Relaxed structures from a DFT study of C at the (21-31) twin boundary in hcp Ru

They can include metastable forms and reference structures, such as a clean host or a free molecule. Learned potentials proposed many of the starting structures, and made any amorphous part.

A periodic cell (CRu168), relaxed in r2SCAN with the first 24 atoms held:
169
Lattice="8.6692 6.1701 0 -6.474 6.1701 0 0 0 24.8674" pbc="T T T"
Ru -2.416 6.273 0.571
Ru 2.632 6.273 0.571
Ru 7.68 6.273 0.571
Ru -1.919 2.56 0.914
Ru 3.129 2.56 0.914
Ru 1.702 8.73 0.914
Ru -0.534 4.715 1.592
Ru 4.514 4.715 1.592
Ru 3.087 10.885 1.592
Ru 0.551 2.303 1.689
Ru -0.875 8.473 1.689
Ru 4.173 8.473 1.689
Ru -2.361 2.955 23.524
Ru 2.687 2.955 23.524
Ru -3.431 5.287 23.465
Ru 1.617 5.287 23.465
Ru 6.665 5.287 23.465
Ru 1.261 9.125 23.524
Ru 0.234 3.251 24.295
Ru -1.192 9.421 24.295
Ru 3.856 9.421 24.295
Ru -5.105 6.892 24.648
Ru -0.057 6.892 24.648
Ru 4.99 6.892 24.648
Ru -3.015 4.411 2.4
Ru 2.033 4.412 2.401
Ru 0.606 10.581 2.401
Ru -4.115 6.791 2.51
Ru 0.934 6.792 2.511
Ru 5.98 6.791 2.51
Ru -0.159 0.36 3.258
Ru -1.584 6.53 3.258
Ru 3.463 6.53 3.261
Ru -1.242 2.757 3.475
Ru 3.807 2.756 3.476
Ru 2.38 8.927 3.477
Ru 1.28 2.463 4.157
Ru -0.146 8.632 4.158
Ru 4.9 8.631 4.159
Ru -4.859 4.866 4.254
Ru 0.188 4.866 4.256
Ru 5.237 4.866 4.256
Ru -2.336 4.578 4.99
Ru 2.713 4.577 4.991
Ru 1.287 10.747 4.994
Ru -3.401 6.973 5.134
Ru 1.648 6.973 5.136
Ru 6.695 6.973 5.135
Ru 0.549 0.513 5.851
Ru -0.878 6.682 5.854
Ru 4.171 6.683 5.855
Ru -0.53 2.932 6.012
Ru -1.953 9.103 6.018
Ru 3.094 9.102 6.019
Ru 2.001 2.62 6.729
Ru 0.578 8.791 6.731
Ru 5.623 8.79 6.731
Ru -4.128 5.04 6.876
Ru 0.923 5.04 6.878
Ru 5.968 5.04 6.88
Ru -1.601 4.752 7.625
Ru 3.45 4.752 7.626
Ru 2.021 10.925 7.626
Ru 7.439 7.149 7.749
Ru -2.653 7.15 7.751
Ru 2.393 7.15 7.756
Ru -5.188 6.849 8.466
Ru -0.133 6.856 8.469
Ru 4.909 6.853 8.479
Ru 0.201 3.101 8.598
Ru -1.225 9.272 8.595
Ru 3.821 9.272 8.6
Ru -2.304 2.805 9.277
Ru 2.757 2.809 9.277
Ru 1.323 8.975 9.276
Ru -3.424 5.177 9.519
Ru 1.618 5.187 9.517
Ru 6.664 5.188 9.534
Ru -0.55 1.111 10.332
Ru -0.914 4.904 10.252
Ru 4.126 4.906 10.261
Ru -1.951 7.284 10.332
Ru 2.708 11.082 10.277
Ru 3.091 7.287 10.359
Ru -4.477 7.057 10.997
Ru 0.582 7.067 11.027
Ru 5.628 7.062 11.036
Ru 0.932 3.237 11.052
Ru -0.468 9.4 11.084
Ru 4.571 9.396 11.087
Ru -1.645 2.936 11.858
Ru 3.406 2.876 11.864
Ru 1.979 9.098 11.854
Ru -2.792 5.444 12.204
Ru 2.242 5.448 12.211
Ru 7.296 5.459 12.208
C 1.715 2.054 12.746
Ru -5.501 6.028 13.044
Ru -0.434 6.083 12.991
Ru 4.609 6.063 13.007
Ru -0.927 9.774 13.346
Ru 0.453 3.644 13.408
Ru 4.119 9.764 13.352
Ru -0.937 1.458 14.031
Ru 2.722 7.626 14.032
Ru -2.004 3.871 14.13
Ru 3.091 3.895 14.137
Ru -2.289 7.632 14.061
Ru 1.647 10.044 14.119
Ru 1.605 1.754 14.791
Ru 5.204 7.927 14.847
Ru 0.161 7.934 14.851
Ru -3.78 5.532 14.971
Ru 6.309 5.548 14.952
Ru 1.258 5.56 14.955
Ru -1.269 5.806 15.711
Ru 3.777 5.81 15.7
Ru 2.355 11.993 15.699
Ru -0.186 3.398 15.92
Ru -1.608 9.587 15.924
Ru 3.437 9.59 15.922
Ru -2.704 3.708 16.611
Ru 2.341 3.708 16.599
Ru 0.918 9.883 16.599
Ru -3.05 7.472 16.699
Ru 2.01 7.476 16.704
Ru 7.056 7.474 16.709
Ru -0.515 7.766 17.436
Ru 4.531 7.768 17.438
Ru 0.901 1.592 17.468
Ru -4.503 5.372 17.584
Ru 0.551 5.367 17.58
Ru 5.597 5.371 17.582
Ru -1.974 5.662 18.3
Ru 3.074 5.659 18.299
Ru 1.645 11.828 18.302
Ru -0.898 3.245 18.473
Ru 4.151 3.241 18.462
Ru 2.724 9.412 18.464
Ru -3.428 3.552 19.176
Ru 1.62 3.551 19.175
Ru 0.195 9.721 19.174
Ru -3.766 7.307 19.329
Ru 1.28 7.303 19.322
Ru 6.325 7.305 19.324
Ru 0.18 1.419 20.069
Ru -1.247 7.589 20.072
Ru 3.8 7.588 20.073
Ru -5.239 5.196 20.201
Ru -0.192 5.197 20.201
Ru 4.855 5.196 20.199
Ru -2.707 5.49 20.918
Ru 2.341 5.491 20.918
Ru 7.388 5.491 20.919
Ru -1.62 3.073 21.039
Ru 3.429 3.075 21.037
Ru 2.001 9.244 21.037
Ru 0.879 3.371 21.724
Ru -0.547 9.541 21.721
Ru 4.499 9.541 21.724
Ru -4.461 7.16 21.972
Ru 0.588 7.161 21.972
Ru 5.636 7.161 21.973
Ru -0.502 1.275 22.706
Ru -1.928 7.446 22.701
Ru 3.12 7.446 22.701
Ru -0.888 5.061 22.8
Ru 4.158 5.061 22.801
Ru 2.732 11.23 22.801

A periodic cell (CRu168), relaxed in r2SCAN with the first 24 atoms held:
169
Lattice="8.6692 6.1701 0 -6.474 6.1701 0 0 0 24.8674" pbc="T T T"
Ru -2.416 6.273 0.571
Ru 2.632 6.273 0.571
Ru 7.68 6.273 0.571
Ru -1.919 2.56 0.914
Ru 3.129 2.56 0.914
Ru 1.702 8.73 0.914
Ru -0.534 4.715 1.592
Ru 4.514 4.715 1.592
Ru 3.087 10.885 1.592
Ru 0.551 2.303 1.689
Ru -0.875 8.473 1.689
Ru 4.173 8.473 1.689
Ru -2.361 2.955 23.524
Ru 2.687 2.955 23.524
Ru -3.431 5.287 23.465
Ru 1.617 5.287 23.465
Ru 6.665 5.287 23.465
Ru 1.261 9.125 23.524
Ru 0.234 3.251 24.295
Ru -1.192 9.421 24.295
Ru 3.856 9.421 24.295
Ru -5.105 6.892 24.648
Ru -0.057 6.892 24.648
Ru 4.99 6.892 24.648
Ru -3.018 4.413 2.398
Ru 2.031 4.413 2.398
Ru 0.604 10.582 2.4
Ru -4.117 6.792 2.509
Ru 0.932 6.793 2.511
Ru 5.978 6.791 2.505
Ru -0.163 0.362 3.255
Ru -1.587 6.532 3.257
Ru 3.461 6.532 3.258
Ru -1.245 2.759 3.471
Ru 3.803 2.758 3.474
Ru 2.377 8.928 3.474
Ru 1.275 2.465 4.157
Ru -0.15 8.634 4.158
Ru 4.896 8.634 4.157
Ru -4.863 4.869 4.254
Ru 0.184 4.868 4.252
Ru 5.233 4.869 4.252
Ru -2.34 4.58 4.989
Ru 2.707 4.58 4.989
Ru 1.283 10.748 4.991
Ru -3.405 6.977 5.134
Ru 1.643 6.977 5.133
Ru 6.692 6.978 5.136
Ru 0.548 0.517 5.848
Ru -0.883 6.684 5.853
Ru 4.164 6.686 5.853
Ru -0.534 2.936 6.014
Ru -1.96 9.105 6.015
Ru 3.088 9.107 6.019
Ru 1.995 2.624 6.731
Ru 0.571 8.795 6.729
Ru 5.615 8.801 6.724
Ru -4.133 5.045 6.877
Ru 0.915 5.043 6.878
Ru 5.961 5.041 6.876
Ru -1.609 4.755 7.626
Ru 3.443 4.758 7.619
Ru 2.014 10.931 7.625
Ru 7.419 7.152 7.715
Ru -2.663 7.152 7.753
Ru 2.385 7.151 7.756
Ru -5.203 6.855 8.472
Ru -0.15 6.864 8.468
Ru 4.903 6.862 8.468
Ru 0.192 3.106 8.593
Ru -1.233 9.275 8.589
Ru 3.813 9.274 8.593
Ru -2.31 2.8 9.277
Ru 2.745 2.821 9.277
Ru 1.31 8.981 9.275
Ru -3.44 5.187 9.519
Ru 1.611 5.209 9.498
Ru 6.657 5.201 9.524
Ru -0.92 4.918 10.248
Ru 4.117 4.914 10.246
Ru -1.969 7.288 10.342
Ru 2.703 11.054 10.26
Ru -0.543 1.106 10.353
Ru 3.082 7.295 10.358
Ru -4.458 7.075 11.019
Ru 0.569 7.057 11.021
Ru 5.602 7.059 11.037
Ru 0.958 3.23 11.076
Ru -0.489 9.408 11.075
Ru 4.558 9.403 11.086
Ru -1.646 2.964 11.844
Ru 3.437 2.932 11.851
Ru 1.953 9.085 11.866
C 0.163 1.615 12.244
Ru 2.23 5.435 12.218
Ru 7.268 5.415 12.193
Ru -2.821 5.473 12.213
Ru -0.437 6.055 13.006
Ru 4.604 6.055 13.01
Ru -5.483 6.019 13.081
Ru 0.497 3.626 13.394
Ru 4.159 9.712 13.36
Ru -0.911 9.772 13.364
Ru -0.889 1.454 14.034
Ru -2.311 7.624 14.036
Ru 2.728 7.622 14.048
Ru -1.986 3.884 14.131
Ru 3.081 3.86 14.122
Ru 1.674 10.042 14.121
Ru 0.17 7.917 14.847
Ru 1.617 1.747 14.878
Ru 5.225 7.913 14.86
Ru -3.774 5.526 14.977
Ru 1.271 5.538 14.953
Ru 6.312 5.538 14.96
Ru -1.26 5.808 15.709
Ru 3.784 5.803 15.705
Ru 2.356 11.982 15.705
Ru -0.185 3.404 15.924
Ru -1.602 9.579 15.918
Ru 3.45 9.578 15.926
Ru -2.696 3.703 16.614
Ru 2.351 3.702 16.604
Ru 0.925 9.876 16.595
Ru -3.032 7.471 16.708
Ru 2.014 7.472 16.706
Ru 7.059 7.471 16.733
Ru 0.916 1.593 17.446
Ru -0.508 7.763 17.439
Ru 4.537 7.761 17.443
Ru -4.493 5.364 17.587
Ru 0.557 5.364 17.581
Ru 5.605 5.364 17.581
Ru -1.967 5.657 18.303
Ru 3.08 5.657 18.302
Ru 1.653 11.822 18.309
Ru -0.889 3.237 18.474
Ru 4.158 3.238 18.466
Ru 2.73 9.408 18.464
Ru -3.422 3.55 19.178
Ru 1.626 3.549 19.177
Ru 0.2 9.718 19.175
Ru -3.764 7.301 19.327
Ru 1.283 7.301 19.325
Ru 6.331 7.3 19.328
Ru 0.184 1.414 20.078
Ru -1.243 7.586 20.075
Ru 3.804 7.585 20.075
Ru -5.236 5.194 20.204
Ru -0.188 5.195 20.203
Ru 4.859 5.194 20.203
Ru -2.704 5.489 20.92
Ru 2.344 5.49 20.919
Ru 7.391 5.488 20.921
Ru -1.617 3.071 21.041
Ru 3.431 3.072 21.038
Ru 2.005 9.241 21.038
Ru 0.882 3.369 21.723
Ru -0.545 9.539 21.722
Ru 4.502 9.538 21.724
Ru -4.457 7.159 21.974
Ru 0.59 7.16 21.973
Ru 5.637 7.159 21.976
Ru -0.5 1.275 22.705
Ru -1.926 7.446 22.703
Ru 3.121 7.445 22.703
Ru -0.888 5.059 22.801
Ru 4.16 5.059 22.801
Ru 2.733 11.229 22.803

A periodic cell (CRu168), relaxed in r2SCAN with the first 24 atoms held:
169
Lattice="8.6692 6.1701 0 -6.474 6.1701 0 0 0 24.8674" pbc="T T T"
Ru -2.416 6.273 0.571
Ru 2.632 6.273 0.571
Ru 7.68 6.273 0.571
Ru -1.919 2.56 0.914
Ru 3.129 2.56 0.914
Ru 1.702 8.73 0.914
Ru -0.534 4.715 1.592
Ru 4.514 4.715 1.592
Ru 3.087 10.885 1.592
Ru 0.551 2.303 1.689
Ru -0.875 8.473 1.689
Ru 4.173 8.473 1.689
Ru -2.361 2.955 23.524
Ru 2.687 2.955 23.524
Ru -3.431 5.287 23.465
Ru 1.617 5.287 23.465
Ru 6.665 5.287 23.465
Ru 1.261 9.125 23.524
Ru 0.234 3.251 24.295
Ru -1.192 9.421 24.295
Ru 3.856 9.421 24.295
Ru -5.105 6.892 24.648
Ru -0.057 6.892 24.648
Ru 4.99 6.892 24.648
Ru -3.017 4.413 2.4
Ru 2.03 4.414 2.4
Ru 0.604 10.584 2.401
Ru -4.117 6.794 2.51
Ru 0.931 6.794 2.511
Ru 5.978 6.793 2.51
Ru -0.162 0.364 3.258
Ru -1.588 6.534 3.259
Ru 3.459 6.533 3.26
Ru -1.245 2.761 3.475
Ru 3.802 2.76 3.475
Ru 2.376 8.931 3.475
Ru 1.274 2.468 4.159
Ru -0.152 8.637 4.158
Ru 4.895 8.637 4.158
Ru -4.864 4.872 4.255
Ru 0.183 4.871 4.256
Ru 5.232 4.871 4.256
Ru -2.342 4.583 4.992
Ru 2.706 4.583 4.99
Ru 1.281 10.753 4.993
Ru -3.408 6.98 5.136
Ru 1.641 6.979 5.135
Ru 6.689 6.98 5.135
Ru 0.543 0.521 5.856
Ru -0.886 6.689 5.854
Ru 4.164 6.69 5.854
Ru -0.536 2.94 6.016
Ru -1.962 9.111 6.016
Ru 3.086 9.111 6.018
Ru 1.991 2.629 6.732
Ru 0.569 8.8 6.729
Ru 5.616 8.799 6.729
Ru -4.138 5.05 6.88
Ru 0.912 5.05 6.877
Ru 5.96 5.05 6.878
Ru -1.611 4.763 7.626
Ru 3.438 4.765 7.621
Ru 2.013 10.936 7.626
Ru -2.667 7.159 7.754
Ru 2.383 7.159 7.755
Ru 7.432 7.16 7.755
Ru -5.195 6.863 8.481
Ru -0.151 6.867 8.471
Ru 4.898 6.867 8.473
Ru 0.186 3.115 8.601
Ru -1.237 9.281 8.588
Ru 3.805 9.283 8.593
Ru -2.322 2.819 9.275
Ru 2.742 2.824 9.279
Ru 1.307 8.988 9.277
Ru -3.443 5.192 9.523
Ru 1.603 5.201 9.514
Ru 6.653 5.199 9.526
Ru 4.116 4.921 10.247
Ru -0.566 1.131 10.329
Ru -0.93 4.919 10.259
Ru -1.976 7.29 10.341
Ru 2.695 11.092 10.283
Ru 3.078 7.298 10.354
Ru -4.483 7.107 11.034
Ru 0.569 7.07 11.016
Ru 5.613 7.069 11.032
Ru 0.936 3.24 11.065
Ru -0.496 9.412 11.07
Ru 4.545 9.408 11.073
Ru 3.446 2.946 11.844
Ru -1.683 2.96 11.851
Ru 1.95 9.094 11.863
Ru 7.262 5.427 12.201
Ru -2.821 5.474 12.21
Ru 2.225 5.45 12.212
C 0.936 1.757 12.734
Ru 4.608 6.048 13.005
Ru -0.44 6.073 12.993
Ru -5.497 5.937 13.088
Ru 0.466 3.64 13.415
Ru 4.179 9.675 13.355
Ru -0.901 9.757 13.363
Ru -0.898 1.455 13.989
Ru -2.297 7.625 14.038
Ru 2.729 7.61 14.044
Ru -1.985 3.879 14.134
Ru 3.096 3.874 14.116
Ru 1.681 10.032 14.12
Ru 1.618 1.736 14.822
Ru 6.323 5.535 14.944
Ru 0.173 7.914 14.852
Ru 5.226 7.903 14.856
Ru -3.768 5.509 14.978
Ru 1.273 5.544 14.956
Ru -1.258 5.806 15.711
Ru 3.791 5.798 15.702
Ru 2.366 11.972 15.706
Ru -0.179 3.401 15.928
Ru -1.602 9.573 15.917
Ru 3.453 9.57 15.928
Ru -2.693 3.697 16.615
Ru 2.351 3.692 16.592
Ru 0.927 9.871 16.594
Ru -3.035 7.464 16.698
Ru 2.019 7.465 16.708
Ru 7.071 7.466 16.709
Ru 0.916 1.583 17.449
Ru -0.505 7.758 17.438
Ru 4.544 7.754 17.44
Ru -4.492 5.358 17.587
Ru 0.562 5.357 17.579
Ru 5.608 5.359 17.579
Ru -1.966 5.654 18.3
Ru 3.083 5.652 18.3
Ru 1.654 11.819 18.304
Ru -0.888 3.235 18.473
Ru 4.158 3.234 18.46
Ru 2.733 9.403 18.463
Ru -3.419 3.545 19.177
Ru 1.629 3.544 19.174
Ru 0.202 9.714 19.173
Ru -3.762 7.299 19.325
Ru 1.286 7.296 19.324
Ru 6.335 7.297 19.323
Ru 0.187 1.412 20.072
Ru -1.242 7.584 20.073
Ru 3.807 7.582 20.073
Ru -5.234 5.19 20.202
Ru -0.186 5.191 20.201
Ru 4.861 5.19 20.199
Ru -2.703 5.486 20.918
Ru 2.345 5.487 20.918
Ru 7.393 5.486 20.919
Ru -1.615 3.068 21.039
Ru 3.433 3.07 21.037
Ru 2.006 9.239 21.037
Ru 0.883 3.367 21.722
Ru -0.544 9.537 21.721
Ru 4.502 9.536 21.724
Ru -4.457 7.157 21.972
Ru 0.591 7.159 21.972
Ru 5.639 7.158 21.973
Ru -0.5 1.274 22.704
Ru -1.926 7.444 22.702
Ru 3.122 7.444 22.702
Ru -0.887 5.059 22.8
Ru 4.16 5.058 22.8
Ru 2.733 11.229 22.801

A periodic cell (CRu168), relaxed in r2SCAN with the first 24 atoms held:
169
Lattice="8.6692 6.1701 0 -6.474 6.1701 0 0 0 24.8674" pbc="T T T"
Ru -2.416 6.273 0.571
Ru 2.632 6.273 0.571
Ru 7.68 6.273 0.571
Ru -1.919 2.56 0.914
Ru 3.129 2.56 0.914
Ru 1.702 8.73 0.914
Ru -0.534 4.715 1.592
Ru 4.514 4.715 1.592
Ru 3.087 10.885 1.592
Ru 0.551 2.303 1.689
Ru -0.875 8.473 1.689
Ru 4.173 8.473 1.689
Ru -2.361 2.955 23.524
Ru 2.687 2.955 23.524
Ru -3.431 5.287 23.465
Ru 1.617 5.287 23.465
Ru 6.665 5.287 23.465
Ru 1.261 9.125 23.524
Ru 0.234 3.251 24.295
Ru -1.192 9.421 24.295
Ru 3.856 9.421 24.295
Ru -5.105 6.892 24.648
Ru -0.057 6.892 24.648
Ru 4.99 6.892 24.648
Ru -3.019 4.414 2.398
Ru 2.029 4.415 2.4
Ru 0.602 10.584 2.4
Ru -4.119 6.794 2.509
Ru 0.929 6.794 2.51
Ru 5.976 6.794 2.51
Ru -0.167 0.365 3.254
Ru -1.591 6.535 3.258
Ru 3.457 6.535 3.259
Ru -1.249 2.762 3.474
Ru 3.799 2.762 3.474
Ru 2.372 8.932 3.475
Ru 1.27 2.47 4.156
Ru -0.156 8.639 4.157
Ru 4.89 8.638 4.158
Ru -4.869 4.872 4.25
Ru 0.179 4.873 4.255
Ru 5.228 4.873 4.256
Ru -2.346 4.585 4.99
Ru 2.702 4.586 4.988
Ru 1.275 10.754 4.991
Ru -3.413 6.982 5.132
Ru 1.635 6.982 5.135
Ru 6.682 6.981 5.132
Ru 0.533 0.519 5.851
Ru -0.892 6.694 5.854
Ru 4.156 6.693 5.854
Ru -0.544 2.944 6.016
Ru -1.968 9.115 6.016
Ru 3.08 9.112 6.018
Ru 1.988 2.637 6.725
Ru 0.56 8.802 6.73
Ru 5.608 8.802 6.731
Ru -4.146 5.047 6.873
Ru 0.906 5.053 6.876
Ru 5.951 5.052 6.878
Ru -1.62 4.768 7.62
Ru 3.429 4.768 7.624
Ru 2.002 10.939 7.623
Ru -2.679 7.166 7.75
Ru 2.373 7.163 7.756
Ru 7.414 7.161 7.751
Ru -5.22 6.866 8.428
Ru -0.156 6.871 8.471
Ru 4.888 6.868 8.476
Ru 0.177 3.113 8.586
Ru -1.249 9.286 8.591
Ru 3.799 9.289 8.599
Ru -2.323 2.825 9.277
Ru 2.725 2.824 9.289
Ru 1.298 8.99 9.279
Ru -3.455 5.204 9.506
Ru 1.593 5.207 9.521
Ru 6.644 5.205 9.535
Ru -0.947 4.918 10.248
Ru -0.558 1.135 10.342
Ru 4.108 4.925 10.253
Ru -1.963 7.304 10.322
Ru 2.689 11.107 10.284
Ru 3.067 7.305 10.354
Ru -4.503 7.096 10.969
Ru 0.56 7.073 11.041
Ru 5.603 7.083 11.033
Ru 0.895 3.271 11.077
Ru -0.506 9.415 11.078
Ru 4.548 9.423 11.081
Ru -1.672 2.938 11.859
Ru 3.382 2.924 11.866
Ru 1.956 9.109 11.857
Ru -2.851 5.496 12.226
Ru 2.253 5.457 12.21
Ru 7.258 5.453 12.214
C -3.929 7.286 12.915
Ru -0.419 6.042 13.008
Ru 4.618 6.051 13.009
Ru -5.503 5.929 13.052
Ru 0.505 3.61 13.35
Ru 4.144 9.699 13.367
Ru -0.906 9.757 13.363
Ru -0.911 1.452 14.02
Ru 2.738 7.607 14.034
Ru -1.96 3.858 14.129
Ru 3.086 3.895 14.135
Ru -2.319 7.628 14.073
Ru 1.659 10.021 14.124
Ru 1.602 1.73 14.807
Ru 6.318 5.527 14.949
Ru 0.199 7.907 14.854
Ru 5.223 7.904 14.858
Ru -3.765 5.488 15.007
Ru 1.266 5.537 14.961
Ru -1.25 5.795 15.713
Ru 3.79 5.798 15.71
Ru 2.356 11.973 15.693
Ru -0.165 3.384 15.917
Ru -1.602 9.572 15.924
Ru 3.446 9.573 15.933
Ru -2.689 3.69 16.609
Ru 2.348 3.691 16.596
Ru 0.926 9.867 16.604
Ru -3.03 7.46 16.713
Ru 2.015 7.463 16.709
Ru 7.068 7.459 16.708
Ru -0.507 7.754 17.439
Ru 4.542 7.753 17.443
Ru 0.918 1.576 17.452
Ru -4.495 5.357 17.584
Ru 0.559 5.353 17.582
Ru 5.607 5.358 17.587
Ru -1.963 5.647 18.304
Ru 3.081 5.65 18.302
Ru 1.653 11.817 18.305
Ru -0.886 3.231 18.465
Ru 4.16 3.23 18.465
Ru 2.731 9.401 18.467
Ru -3.419 3.543 19.177
Ru 1.63 3.54 19.175
Ru 0.201 9.712 19.177
Ru -3.76 7.295 19.33
Ru 1.284 7.294 19.324
Ru 6.334 7.295 19.325
Ru 0.187 1.411 20.07
Ru -1.242 7.58 20.074
Ru 3.805 7.579 20.075
Ru -5.234 5.188 20.205
Ru -0.187 5.188 20.202
Ru 4.86 5.189 20.201
Ru -2.702 5.484 20.919
Ru 2.345 5.484 20.919
Ru 7.392 5.485 20.92
Ru -1.615 3.067 21.038
Ru 3.432 3.067 21.038
Ru 2.005 9.237 21.039
Ru 0.882 3.365 21.724
Ru -0.544 9.536 21.723
Ru 4.503 9.535 21.724
Ru -4.457 7.156 21.974
Ru 0.591 7.157 21.973
Ru 5.639 7.157 21.974
Ru -0.5 1.272 22.706
Ru -1.926 7.443 22.703
Ru 3.122 7.443 22.703
Ru -0.888 5.057 22.801
Ru 4.16 5.058 22.802
Ru 2.734 11.227 22.802

A periodic cell (CRu168), relaxed in r2SCAN with the first 24 atoms held:
169
Lattice="8.6692 6.1701 0 -6.474 6.1701 0 0 0 24.8674" pbc="T T T"
Ru -2.416 6.273 0.571
Ru 2.632 6.273 0.571
Ru 7.68 6.273 0.571
Ru -1.919 2.56 0.914
Ru 3.129 2.56 0.914
Ru 1.702 8.73 0.914
Ru -0.534 4.715 1.592
Ru 4.514 4.715 1.592
Ru 3.087 10.885 1.592
Ru 0.551 2.303 1.689
Ru -0.875 8.473 1.689
Ru 4.173 8.473 1.689
Ru -2.361 2.955 23.524
Ru 2.687 2.955 23.524
Ru -3.431 5.287 23.465
Ru 1.617 5.287 23.465
Ru 6.665 5.287 23.465
Ru 1.261 9.125 23.524
Ru 0.234 3.251 24.295
Ru -1.192 9.421 24.295
Ru 3.856 9.421 24.295
Ru -5.105 6.892 24.648
Ru -0.057 6.892 24.648
Ru 4.99 6.892 24.648
Ru -3.018 4.412 2.396
Ru 2.03 4.413 2.398
Ru 0.603 10.582 2.397
Ru -4.12 6.791 2.504
Ru 0.93 6.792 2.508
Ru 5.977 6.793 2.509
Ru -0.164 0.362 3.255
Ru -1.591 6.531 3.252
Ru 3.459 6.532 3.256
Ru -1.249 2.757 3.471
Ru 3.8 2.758 3.47
Ru 2.374 8.927 3.474
Ru 1.271 2.464 4.153
Ru -4.868 4.867 4.245
Ru -0.153 8.634 4.155
Ru 4.893 8.633 4.156
Ru 0.181 4.867 4.252
Ru 5.23 4.868 4.251
Ru -2.345 4.577 4.985
Ru 2.705 4.58 4.986
Ru 1.277 10.749 4.986
Ru -3.41 6.976 5.126
Ru 1.639 6.976 5.132
Ru 6.684 6.974 5.131
Ru 0.536 0.513 5.848
Ru -0.884 6.686 5.841
Ru 4.16 6.684 5.851
Ru -0.54 2.936 6.013
Ru -1.964 9.106 6.011
Ru 3.083 9.104 6.014
Ru 1.986 2.631 6.716
Ru 0.564 8.795 6.728
Ru 5.612 8.792 6.728
Ru -4.142 5.038 6.875
Ru 0.91 5.044 6.871
Ru 5.958 5.047 6.872
Ru -1.615 4.756 7.613
Ru 3.437 4.754 7.627
Ru 2.005 10.928 7.62
Ru -2.689 7.15 7.696
Ru 2.382 7.148 7.751
Ru 7.424 7.152 7.753
Ru -5.205 6.86 8.457
Ru -0.154 6.852 8.454
Ru 4.893 6.856 8.474
Ru 0.184 3.102 8.585
Ru -1.242 9.261 8.595
Ru 3.804 9.271 8.588
Ru -2.318 2.809 9.272
Ru 2.729 2.806 9.27
Ru 1.308 8.982 9.273
Ru -3.457 5.191 9.492
Ru 1.598 5.194 9.519
Ru 6.646 5.194 9.52
Ru -0.914 4.88 10.228
Ru 2.689 11.078 10.246
Ru -0.548 1.122 10.341
Ru 4.111 4.909 10.255
Ru -1.962 7.294 10.276
Ru 3.058 7.288 10.356
Ru -4.523 7.061 11.017
Ru 0.566 7.08 11.026
Ru 5.612 7.063 11.027
Ru 0.932 3.241 11.079
Ru -0.48 9.443 11.083
Ru 4.549 9.405 11.074
Ru -1.659 2.927 11.863
Ru 3.411 2.92 11.856
Ru 1.975 9.105 11.859
Ru -2.826 5.416 12.208
Ru 2.213 5.469 12.227
Ru 7.304 5.47 12.221
C -1.856 7.231 12.24
Ru -5.473 6.06 13.021
Ru 4.604 6.063 13.004
Ru -0.383 5.992 13.068
Ru 0.548 3.54 13.366
Ru -0.901 9.801 13.369
Ru 4.144 9.765 13.36
Ru 2.74 7.627 14.04
Ru -0.885 1.452 14.05
Ru -1.943 3.868 14.128
Ru 3.086 3.891 14.134
Ru -2.299 7.651 14.099
Ru 1.669 10.043 14.125
Ru 5.224 7.922 14.848
Ru 1.614 1.743 14.877
Ru 0.208 7.928 14.875
Ru -3.783 5.529 14.982
Ru 1.287 5.529 14.987
Ru 6.322 5.544 14.951
Ru -1.255 5.813 15.72
Ru 3.799 5.808 15.716
Ru 2.363 11.977 15.712
Ru -0.162 3.408 15.932
Ru -1.599 9.578 15.927
Ru 3.454 9.586 15.926
Ru -2.687 3.706 16.604
Ru 2.362 3.705 16.614
Ru 0.93 9.873 16.603
Ru 2.026 7.473 16.714
Ru 7.068 7.473 16.706
Ru -3.033 7.47 16.758
Ru -0.501 7.764 17.449
Ru 4.546 7.765 17.441
Ru 0.92 1.594 17.453
Ru -4.485 5.367 17.586
Ru 0.564 5.363 17.593
Ru 5.613 5.369 17.589
Ru -1.961 5.652 18.315
Ru 3.09 5.659 18.307
Ru 1.66 11.83 18.306
Ru -0.885 3.239 18.47
Ru 4.167 3.24 18.475
Ru 2.736 9.409 18.467
Ru -3.417 3.55 19.18
Ru 1.632 3.551 19.182
Ru 0.206 9.722 19.18
Ru -3.761 7.3 19.338
Ru 1.29 7.303 19.33
Ru 6.335 7.302 19.328
Ru 0.185 1.415 20.079
Ru -1.237 7.585 20.081
Ru 3.808 7.587 20.077
Ru -5.233 5.195 20.209
Ru -0.184 5.195 20.208
Ru 4.865 5.196 20.207
Ru -2.701 5.488 20.925
Ru 2.348 5.489 20.922
Ru 7.395 5.49 20.922
Ru -1.613 3.072 21.042
Ru 3.435 3.072 21.044
Ru 2.008 9.243 21.04
Ru 0.883 3.369 21.726
Ru -0.542 9.54 21.725
Ru 4.505 9.539 21.724
Ru -4.456 7.16 21.976
Ru 0.593 7.16 21.975
Ru 5.64 7.161 21.975
Ru -0.499 1.275 22.707
Ru -1.924 7.445 22.707
Ru 3.123 7.446 22.704
Ru -0.887 5.06 22.805
Ru 4.161 5.06 22.803
Ru 2.734 11.229 22.804
